Relaxed structures: Pnma YCuS2(100) on P-3m1 Nd2O2Se(01-11)

4 cells of YCuS2(100) on 3 of Nd2O2Se(01-11), with [02-1] along [10-1-1]; the film is strained by −0.4% and −3.9% in the plane and +2.7% along its normal. The learned potential PET-MAD placed the film on the substrate, for up to three pairs of terminations. DFT then relaxed up to 6 Å on each side of the interface, with the rest of the substrate held and the rest of the film rigid, and the same atoms of each slab alone.

The interface (24 Cu, 36 Nd, 36 O, 48 S, 18 Se and 24 Y atoms), relaxed in r2SCAN+rVV10:
186
Lattice="5.9858 7.8274 0 -5.9858 7.8274 0 0 0 51.84" pbc="T T F"
O -0.003 3.271 6.726
O -1.998 11.098 6.726
O 1.993 11.098 6.726
Se -1.998 7.625 7.242
Se 1.993 7.625 7.242
Se -0.002 15.452 7.242
Nd -3.996 10.026 7.299
Nd -0.005 10.026 7.299
Nd 3.985 10.026 7.299
Nd -3.994 5.339 7.693
Nd -0.003 5.339 7.693
Nd 3.988 5.339 7.693
O -1.996 4.311 8.492
O 1.995 4.311 8.492
O 0 12.139 8.492
O -3.992 9.511 9.673
O -0.001 9.511 9.673
O 3.989 9.511 9.673
Nd -0.004 0.613 10.454
Nd -1.999 8.44 10.454
Nd 1.991 8.44 10.454
Se -3.993 6.133 10.626
Se -0.002 6.133 10.626
Se 3.989 6.133 10.626
Nd -1.997 3.806 10.809
Nd 1.994 3.806 10.809
Nd -0.002 11.633 10.809
O 0 2.727 11.594
O -1.995 10.554 11.594
O 1.995 10.554 11.594
O 0 0.127 12.883
O -1.995 7.954 12.883
O 1.995 7.954 12.883
Nd -3.991 6.903 13.649
Nd 0 6.903 13.649
Nd 3.991 6.903 13.649
Se -1.995 4.578 13.789
Se 1.995 4.578 13.789
Se 0 12.405 13.789
Nd 0 2.252 13.928
Nd -1.995 10.079 13.928
Nd 1.995 10.079 13.928
O -3.991 9.028 14.695
O 0 9.028 14.695
O 3.991 9.028 14.695
O -3.991 6.428 15.983
O 0 6.428 15.983
O 3.991 6.428 15.983
Nd -1.995 5.377 16.75
Nd 1.995 5.377 16.75
Nd 0 13.204 16.75
Se 0 3.052 16.89
Se -1.995 10.879 16.89
Se 1.995 10.879 16.89
Nd -3.991 8.554 17.029
Nd 0 8.554 17.029
Nd 3.991 8.554 17.029
O -1.995 7.502 17.796
O 1.995 7.502 17.796
O 0 15.33 17.796
O -1.928 4.912 19.088
O 1.959 4.928 19.078
O -0.005 12.704 19.07
Nd -2.02 11.68 19.823
Nd 2.026 11.653 19.806
Nd 0.019 3.873 19.895
Se 0 9.348 20.002
Se 4.011 9.346 19.998
Se -3.991 9.358 20.002
Nd 1.988 7.043 20.131
Nd 0.006 14.844 20.115
Nd -1.967 7.031 20.154
O -3.944 5.957 20.797
O 3.943 6.005 20.83
O 0.043 6.008 21.02
O 2.114 11.116 22.068
O -2.143 11.162 22.096
O 0.033 3.424 22.255
Nd -0.016 10.159 22.876
Se -5.924 7.828 22.961
Nd -3.997 10.133 22.983
Nd 4.035 10.128 22.951
Nd -4.022 5.479 23.055
Nd 4.041 5.499 23.134
Se -2.066 7.787 23.219
O 0.019 12.315 23.315
Nd 0.016 5.461 23.394
Se 2.051 7.909 23.656
O -2.216 4.389 24.121
O 2.121 4.358 24.273
S -0.737 2.096 25.61
S -1.127 10.246 25.556
S -1.09 13.862 25.768
S -0.536 6.217 25.986
Y -2.202 4.209 26.328
Y 3.022 4.24 26.3
Y -2.262 8.089 26.521
Y 3.506 8.088 26.505
S -3.869 6.138 27.662
S 2.076 10.143 27.705
Cu -0.246 10.185 27.685
Cu -0.227 2.216 27.847
S -3.913 10.004 27.82
S 2.105 6.204 27.946
Cu -0.198 13.965 27.861
Cu -0.152 6.178 28.211
S -1.005 4.164 28.904
S 4.98 8.11 28.861
S -0.982 8.199 28.901
S -1.043 12.029 28.86
Cu 1.286 4.133 28.998
Cu -4.679 8.038 28.953
Cu 1.319 8.259 28.957
Cu 1.268 12.042 28.965
Y 3.579 6.149 30.204
Y -2.469 6.163 30.173
Y -2.434 10.108 30.19
Y 3.528 10.072 30.175
S 2.028 4.21 31.122
S -3.958 8.123 31.122
S 2.028 8.123 31.122
S 2.027 12.037 31.122
S -0.966 2.253 32.416
S -0.966 6.166 32.416
S -0.966 10.08 32.416
S -0.966 13.994 32.416
Y 0.548 4.207 33.367
Y -5.438 8.121 33.367
Y 0.548 8.121 33.367
Y 0.548 12.035 33.367
Cu -1.751 6.175 34.553
Cu 4.235 6.175 34.553
Cu -1.751 10.089 34.553
Cu 4.235 10.089 34.553
S -4.038 6.179 34.717
S 1.948 6.179 34.717
S -4.038 10.093 34.717
S 1.948 10.093 34.717
S -0.986 4.215 35.698
S -0.985 8.129 35.698
S 5 8.129 35.698
S -0.985 12.042 35.698
Cu 2.712 4.223 35.866
Cu -3.273 8.136 35.866
Cu 2.712 8.136 35.866
Cu 2.713 12.05 35.866
Y 0.416 2.27 37.047
Y 0.416 6.184 37.047
Y 0.416 10.097 37.047
Y 0.416 14.011 37.047
S 1.928 4.223 38.004
S -4.058 8.136 38.004
S 1.928 8.136 38.004
S 1.928 12.05 38.004
S -1.064 2.265 39.292
S -1.064 6.179 39.292
S -1.064 10.092 39.292
S -1.064 14.006 39.292
Y -2.565 4.223 40.24
Y -2.565 8.137 40.24
Y 3.42 8.137 40.24
Y -2.565 12.05 40.24
Cu -0.332 2.268 41.447
Cu -0.332 6.182 41.447
Cu -0.332 10.096 41.447
Cu -0.332 14.009 41.447
S -4.024 6.181 41.546
S 1.962 6.181 41.546
S -4.024 10.094 41.546
S 1.962 10.094 41.546
S -1.074 4.221 42.584
S -1.074 8.134 42.584
S 4.912 8.134 42.584
S -1.074 12.048 42.584
Cu 1.219 4.229 42.766
Cu -4.767 8.142 42.766
Cu 1.219 8.142 42.766
Cu 1.219 12.056 42.766
Y -2.652 6.179 43.824
Y 3.334 6.179 43.824
Y -2.652 10.092 43.824
Y 3.334 10.092 43.824
S 2.005 4.22 44.898
S -3.981 8.134 44.898
S 2.005 8.134 44.898
S 2.005 12.047 44.898

The strained slab of Pnma YCuS2(100) alone (24 Cu, 48 S and 24 Y atoms), relaxed in r2SCAN+rVV10:
96
Lattice="5.9858 7.8274 0 -5.9858 7.8274 0 0 0 33.6" pbc="T T F"
S -0.933 2.275 7.125
S -0.932 6.189 7.126
S -0.934 10.104 7.125
S -0.933 14.016 7.126
Y -2.264 4.232 8.19
Y -2.264 8.146 8.19
Y 3.721 8.146 8.19
Y -2.265 12.06 8.191
Cu -0.155 2.278 9.263
Cu -0.157 6.19 9.267
Cu -0.154 10.109 9.263
Cu -0.155 14.019 9.265
S -3.854 6.189 9.41
S 2.131 6.189 9.41
S -3.854 10.103 9.41
S 2.132 10.103 9.41
S -0.895 4.232 10.476
S -0.894 8.146 10.476
S 5.091 8.146 10.476
S -0.895 12.06 10.476
Cu 1.404 4.234 10.552
Cu -4.583 8.147 10.552
Cu 1.404 8.148 10.552
Cu 1.403 12.062 10.552
Y -2.367 6.189 11.774
Y 3.618 6.189 11.774
Y -2.367 10.102 11.774
Y 3.618 10.102 11.774
S 2.116 4.232 12.717
S -3.87 8.146 12.717
S 2.116 8.146 12.717
S 2.116 12.059 12.717
S -0.877 2.275 14.011
S -0.877 6.189 14.011
S -0.877 10.102 14.011
S -0.877 14.016 14.011
Y 0.637 4.23 14.961
Y -5.349 8.143 14.961
Y 0.637 8.143 14.961
Y 0.637 12.057 14.961
Cu -1.662 2.284 16.148
Cu -1.662 6.198 16.148
Cu 4.324 6.198 16.148
Cu -1.662 10.111 16.148
S -3.949 6.202 16.312
S 2.037 6.202 16.312
S -3.949 10.115 16.312
S 2.037 10.115 16.312
S -0.897 4.237 17.293
S -0.897 8.151 17.293
S 5.089 8.151 17.293
S -0.897 12.065 17.293
Cu -3.185 4.245 17.461
Cu 2.801 4.245 17.461
Cu -3.185 8.159 17.461
Cu 2.801 8.159 17.461
Y 0.505 2.292 18.642
Y 0.505 6.206 18.642
Y 0.505 10.12 18.642
Y 0.505 14.034 18.642
S 2.017 4.245 19.599
S -3.969 8.159 19.599
S 2.017 8.159 19.599
S 2.017 12.073 19.599
S -0.975 2.287 20.887
S -0.975 6.201 20.887
S -0.975 10.115 20.887
S -0.975 14.028 20.887
Y -2.477 4.246 21.835
Y -2.477 8.159 21.835
Y 3.509 8.159 21.835
Y -2.477 12.073 21.835
Cu -0.244 2.291 23.042
Cu -0.244 6.205 23.042
Cu -0.244 10.118 23.042
Cu -0.244 14.032 23.042
S -3.935 6.203 23.141
S 2.051 6.203 23.141
S -3.935 10.117 23.141
S 2.051 10.117 23.141
S -0.985 4.243 24.179
S -0.985 8.157 24.179
S 5.001 8.157 24.179
S -0.985 12.071 24.179
Cu 1.308 4.251 24.361
Cu -4.678 8.165 24.361
Cu 1.307 8.165 24.361
Cu 1.308 12.078 24.361
Y -2.564 6.201 25.419
Y 3.422 6.201 25.419
Y -2.564 10.115 25.419
Y 3.422 10.115 25.419
S 2.094 4.243 26.493
S -3.892 8.156 26.493
S 2.094 8.156 26.493
S 2.094 12.07 26.493
